Relaxed structures from a DFT study of the gas-phase protolysis HfCl4 + H2O2 → Hf(OOH)Cl3 + HCl

They can include metastable forms and fragments. Learned potentials proposed many of the starting structures.

A free molecule (3 Cl, 1 H, 1 Hf and 2 O atoms, singlet), relaxed in ωB97X-D3(BJ):
7
pbc="F F F"
Hf -0.295 0.413 0.389
Cl -0.225 2.726 0.651
Cl 1.15 -0.521 1.978
Cl -2.515 -0.272 0.603
O 0.457 0.27 -1.457
O 0.26 -1.137 -1.12
H 1.168 -1.479 -1.044

The reactants' complex (4 Cl, 2 H, 1 Hf and 2 O atoms, singlet), relaxed in ωB97X-D3(BJ):
9
pbc="F F F"
Hf 0.533 0.862 -0.491
Cl 0.786 1.877 1.582
Cl -1.724 0.543 -1.142
Cl 2.156 -0.709 -1.158
Cl 1.071 2.59 -1.946
O 0.018 -1.081 0.752
H 0.256 -1.946 0.378
O -1.255 -1.273 1.348
H -1.842 -0.863 0.677
